Relaxed surfaces of ZnGa2SnAs4 (I-42m)

Miller indices refer to the conventional cell with roughly a = 5.7 Å, c = 11.5 Å. A slab's termination, or an adsorbate's site, needn't be the most stable one. Unless it was free, the lattice is the bulk crystal's, which may come from another functional.

A (110) slab (12 As, 6 Ga, 3 Sn and 3 Zn atoms), relaxed in r2SCAN+rVV10 with the first 8 atoms held:
24
Lattice="7.0483 0 0 -2.38 6.6344 0 0 0 24.5221" pbc="T T F"
Zn 0 0 11.196
As 2.329 0.717 11.196
Sn 2.334 3.317 11.196
As 4.78 4.2 11.196
As 5.828 0.859 13.122
Ga 3.524 0 13.224
Ga -1.19 3.317 13.224
As 1.114 4.176 13.326
As 2.583 0.758 6.942
As 4.827 3.947 6.942
Zn 2.669 3.081 7.597
Sn -2.068 6.415 7.556
Ga 3.479 0.011 9.116
Ga 5.832 3.356 9.116
As 1.107 4.181 9.064
As 5.784 0.89 9.257
As 2.44 0.94 15.232
As 4.608 4.02 15.232
Sn -2.362 6.622 15.274
Zn 2.218 3.399 15.413
Ga -0.831 3.143 16.82
Ga 1.429 6.355 16.82
As 5.936 0.783 17.504
As 1.239 4.088 17.588

A (102) slab (24 As, 12 Ga, 6 Sn and 6 Zn atoms), relaxed in r2SCAN+rVV10:
48
Lattice="5.7362 0 0 0 16.2642 0 0 0 24.6194" pbc="T T F"
As 4.279 4.057 6.936
As 4.36 12.093 6.915
As 4.43 8.159 6.977
As 4.455 0.098 7.066
Zn 3.215 6.161 7.604
Ga 3.158 2.077 7.732
Ga 3.193 10.083 7.675
Sn 3.171 14.201 7.682
Ga 5.59 8.131 9.122
Zn 5.591 12.205 9.098
Ga 5.664 0.013 9.246
Sn 5.625 4.132 9.164
As 1.425 6.232 9.236
As 1.252 10.188 9.151
As 1.375 1.983 9.349
As 1.255 14.209 9.402
As 4.136 0.04 11.194
As 4.291 8.072 11.248
As 4.292 12.304 11.213
As 4.165 4.093 11.347
Ga 2.768 6.125 11.307
Sn 2.763 10.185 11.297
Zn 2.784 2.083 11.362
Ga 2.791 14.248 11.37
Ga 5.659 12.251 13.25
Sn 5.631 0.05 13.322
Ga 5.636 4.11 13.312
As 1.297 6.142 13.273
Zn 5.652 8.152 13.257
As 1.423 2.163 13.371
As 1.268 10.194 13.425
As 1.424 14.195 13.407
As 4.123 12.289 15.217
As 4.243 8.251 15.27
As 4.293 4.003 15.384
Ga 2.796 10.221 15.374
As 4.12 0.046 15.468
Ga 2.721 2.103 15.497
Sn 2.757 6.103 15.455
Zn 2.723 14.294 15.521
Ga 0.325 0.152 16.944
Ga 0.29 8.158 16.887
Sn 0.303 12.298 16.938
Zn 0.347 4.073 17.016
As 1.562 2.075 17.642
As 1.587 10.136 17.554
As 1.411 6.178 17.683
As 1.492 14.406 17.704

A (103) slab (32 As, 16 Ga, 8 Sn and 8 Zn atoms), relaxed in r2SCAN+rVV10:
64
Lattice="5.7362 0 0 0 20.7134 0 0 0 27.0505" pbc="T T F"
As 1.596 5.304 7.291
Sn 0.755 2.804 7.578
As 1.588 9.249 7.999
As 3.518 14.819 7.973
As 4.153 19.219 8.024
Ga 0.409 7.134 8.356
Ga 2.951 17.135 8.591
Zn 3.06 0.49 8.922
As 4.219 2.71 8.982
Zn 0.549 11.166 9.024
As 1.644 13.465 9.178
Ga 2.879 4.786 9.332
Ga 5.448 14.981 9.657
As 4.339 6.722 9.901
As 1.112 16.977 10.115
Sn 2.935 8.913 10.211
Sn 5.493 19.162 10.274
As 1.362 0.487 10.662
As 4.454 11.024 10.71
Ga 5.637 2.445 11.009
As 1.34 4.46 11.267
Ga 2.823 12.856 11.252
As 4.17 14.804 11.719
Zn 0.055 6.459 11.861
Zn 2.684 16.733 12.018
As 1.432 8.432 12.338
As 4.047 18.727 12.412
Ga 2.688 0.03 12.712
Ga 5.735 10.392 12.747
As 4.269 1.929 12.983
As 1.499 12.276 13.226
Sn 2.853 4.07 13.331
Sn 5.721 14.354 13.719
As 4.367 6.149 13.824
As 1.401 16.495 14.067
Ga 2.866 8.032 14.304
Ga 5.556 18.394 14.339
As 1.178 20.41 14.638
As 4.3 9.992 14.713
Zn 5.552 1.691 15.032
Zn 2.923 11.965 15.19
As 1.302 3.62 15.332
Ga 5.691 5.568 15.798
As 4.208 13.964 15.784
Ga 2.769 15.979 16.042
As 1.586 7.4 16.34
As 4.23 17.937 16.389
Sn 0.067 9.511 16.84
Sn 2.625 19.975 16.777
As 3.981 1.447 16.936
As 1.471 11.702 17.15
Ga 2.58 3.443 17.394
Ga 0.011 13.638 17.718
As 4.512 4.959 17.872
Zn 3.417 7.258 18.027
As 1.35 15.714 18.068
Zn 0.192 17.934 18.129
Ga 0.083 1.289 18.46
Ga 3.277 11.29 18.694
As 1.285 19.918 19.027
As 0.65 3.605 19.077
As 4.456 9.175 19.052
Sn 3.623 15.62 19.472
As 4.464 13.12 19.759

A (001) slab (12 As, 6 Ga, 3 Sn and 3 Zn atoms), relaxed in r2SCAN+rVV10:
24
Lattice="5.7362 0 0 0 5.7362 0 0 0 31.5728" pbc="T T F"
Ga 0 2.868 8.321
As 1.597 1.228 8.408
As 4.139 4.508 8.408
Zn 0 0 9.935
Sn 2.868 2.868 10.065
As 4.396 1.338 11.517
As 1.34 4.398 11.517
Ga 2.868 0 12.907
Ga 0 2.868 12.903
As 1.508 1.51 14.295
As 4.228 4.227 14.295
Sn 0 0 15.786
Zn 2.868 2.868 15.786
As 4.228 1.51 17.278
As 1.508 4.227 17.278
Ga 2.868 0 18.665
Ga 0 2.868 18.67
As 1.34 1.338 20.055
As 4.396 4.398 20.055
Sn 2.868 2.868 21.508
Zn 0 0 21.638
As 4.139 1.228 23.164
As 1.597 4.508 23.164
Ga 0 2.868 23.252

A (211) slab (20 As, 10 Ga, 5 Sn and 5 Zn atoms), relaxed in r2SCAN+rVV10 with the first 15 atoms held:
40
Lattice="7.0483 0 0 0.0458 10.7464 0 0 0 26.5076" pbc="T T F"
As 4.709 5.48 10.959
Zn 2.38 6.144 11.229
As 3.494 1.473 11.626
Ga 1.19 2.306 11.855
As 2.492 8.398 12.148
Sn 0.046 9.215 12.481
As 1.159 4.621 12.689
Ga 5.904 5.378 13.107
As 7.043 0.877 13.463
Zn 4.714 1.541 13.733
As 5.874 7.616 14.13
Ga 3.57 8.45 14.359
As 4.826 3.795 14.652
Sn 2.38 4.613 14.985
As 3.494 0.019 15.193
As 4.585 6.09 7.182
As 3.726 3.767 7.53
Sn 2.483 7.641 7.569
As 2.689 10.173 8.207
Ga 1.558 3.989 8.612
Zn 0.496 10.566 9.047
As 1.001 6.237 9.158
Ga 5.694 6.882 9.288
As 0.166 2.228 9.574
Sn 4.719 3.112 9.927
As 5.835 9.223 10.116
Ga 3.507 9.985 10.529
Ga 1.194 0.715 15.591
As 2.358 7.024 15.989
Zn 6.992 7.617 16.334
As 1.013 3.001 16.536
Ga 5.754 3.945 16.966
As 0.102 9.96 17.113
Sn 4.66 0.024 17.574
Ga 4.051 7.224 17.784
Zn 2.802 2.82 18.006
As 6.107 6.094 18.059
As 4.934 2.387 18.739
Ga 1.114 8.982 19.204
As 3.689 9.07 19.302

A (211) slab (20 As, 10 Ga, 5 Sn and 5 Zn atoms), relaxed in r2SCAN+rVV10 with the first 15 atoms held:
40
Lattice="7.0483 0 0 0.0458 10.7464 0 0 0 26.5076" pbc="T T F"
As 4.709 5.48 10.959
Zn 2.38 6.144 11.229
As 3.494 1.473 11.626
Ga 1.19 2.306 11.855
As 2.492 8.398 12.148
Sn 0.046 9.215 12.481
As 1.159 4.621 12.689
Ga 5.904 5.378 13.107
As 7.043 0.877 13.463
Zn 4.714 1.541 13.733
As 5.874 7.616 14.13
Ga 3.57 8.45 14.359
As 4.826 3.795 14.652
Sn 2.38 4.613 14.985
As 3.494 0.019 15.193
As 4.593 6.087 7.183
As 3.729 3.768 7.536
Sn 2.471 7.646 7.518
As 2.695 10.177 8.209
Ga 1.563 3.997 8.624
Zn 0.504 10.565 9.053
As 1.015 6.248 9.155
Ga 5.702 6.876 9.285
As 0.167 2.229 9.579
Sn 4.722 3.111 9.928
As 5.837 9.22 10.119
Ga 3.508 9.986 10.523
Ga 1.197 0.731 15.586
As 2.351 7.025 15.99
Zn 6.98 7.598 16.333
As 1.013 3.009 16.547
Ga 5.75 3.952 16.963
As 0.092 9.954 17.089
Sn 4.655 0.044 17.571
Ga 4.043 7.211 17.774
Zn 2.803 2.836 18.017
As 6.101 6.094 18.074
As 4.936 2.398 18.745
Ga 1.182 9.066 19.15
As 3.712 9.07 19.303

A (110) slab (20 As, 10 Ga, 5 Sn and 5 Zn atoms), relaxed in r2SCAN+rVV10 with the first 16 atoms held:
40
Lattice="7.0483 0 0 -2.38 6.6344 0 0 0 32.6343" pbc="T T F"
As 5.828 0.859 13.122
Ga 3.524 0 13.224
Ga -1.19 3.317 13.224
As 1.114 4.176 13.326
Sn 0 0 15.252
As 2.446 0.883 15.252
Zn 2.334 3.317 15.252
As 4.663 4.034 15.252
As 1.114 4.176 17.178
Ga 3.524 0 17.28
Ga -1.19 3.317 17.28
As 5.828 0.859 17.382
Zn 0 0 19.308
As 2.329 0.717 19.308
Sn 2.334 3.317 19.308
As 4.78 4.2 19.308
As 2.595 0.751 6.94
As 4.838 3.939 6.94
Zn 2.682 3.073 7.597
Sn -2.054 6.405 7.558
Ga 3.494 0.001 9.112
Ga 5.847 3.346 9.112
As 1.119 4.172 9.062
As 5.797 0.881 9.26
As 2.344 0.711 11.19
Sn 2.336 3.316 11.202
As 4.791 4.188 11.19
Zn -2.369 6.627 11.205
As 5.855 0.84 21.257
Ga -1.183 3.303 21.313
Ga 1.16 6.633 21.313
As 1.128 4.166 21.476
As 2.459 0.928 23.336
As 4.625 4.006 23.336
Sn -2.343 6.608 23.41
Zn 2.244 3.381 23.558
Ga -0.816 3.132 24.932
Ga 1.445 6.345 24.932
As 5.946 0.776 25.632
As 1.245 4.084 25.717

A (102) slab (36 As, 18 Ga, 9 Sn and 9 Zn atoms), relaxed in r2SCAN+rVV10 with the first 24 atoms held:
72
Lattice="5.7362 0 0 0 16.2642 0 0 0 30.7184" pbc="T T F"
As 1.362 6.153 13.239
Sn 0 0.04 13.326
As 1.506 2.16 13.311
Ga 0 4.106 13.326
Zn 0 8.172 13.326
Ga 0 12.238 13.326
As 1.506 14.184 13.341
As 1.362 10.19 13.413
As 4.374 8.269 15.344
As 4.23 12.262 15.272
As 4.23 0.035 15.446
Ga 2.868 2.083 15.359
As 4.374 4.028 15.374
Sn 2.868 6.149 15.359
Ga 2.868 10.215 15.359
Zn 2.868 14.281 15.359
As 1.362 2.107 17.305
Ga 0 0.06 17.392
Zn 0 4.126 17.392
Ga 0 8.192 17.392
As 1.506 10.137 17.407
Sn 0 12.258 17.392
As 1.506 14.378 17.377
As 1.362 6.144 17.479
As 4.384 4.062 6.934
As 4.467 12.079 6.928
As 4.535 8.163 6.999
As 4.559 0.096 7.061
Zn 3.317 6.163 7.606
Ga 3.266 2.078 7.72
Ga 3.282 10.079 7.685
Sn 3.272 14.194 7.664
Zn 5.679 12.206 9.125
Ga 0.027 0.015 9.245
Sn 5.726 4.135 9.165
As 1.522 6.236 9.229
Ga 5.68 8.134 9.154
As 1.343 10.191 9.159
As 1.475 1.985 9.327
As 1.353 14.21 9.378
As 4.238 0.038 11.196
As 4.403 12.3 11.249
Zn 2.9 2.087 11.321
Ga 2.867 6.132 11.294
As 4.388 8.076 11.286
Sn 2.862 10.191 11.295
Ga 2.897 14.238 11.329
As 4.267 4.099 11.353
Sn 2.862 2.107 19.423
As 4.388 4.222 19.433
Ga 2.867 6.165 19.425
As 4.267 8.198 19.366
Zn 2.9 10.21 19.397
Ga 2.897 14.324 19.389
As 4.238 12.259 19.523
As 4.403 16.261 19.469
As 1.353 14.352 21.341
As 1.475 10.313 21.391
As 1.522 6.061 21.489
Ga 0.027 12.282 21.473
Zn 5.679 0.091 21.594
As 1.343 2.107 21.559
Ga 5.68 4.163 21.564
Sn 5.726 8.162 21.554
Ga 3.282 2.219 23.033
Ga 3.266 10.219 22.998
Zn 3.317 6.135 23.113
Sn 3.272 14.367 23.055
As 4.535 4.134 23.72
As 4.559 12.201 23.658
As 4.467 0.218 23.79
As 4.384 8.235 23.784
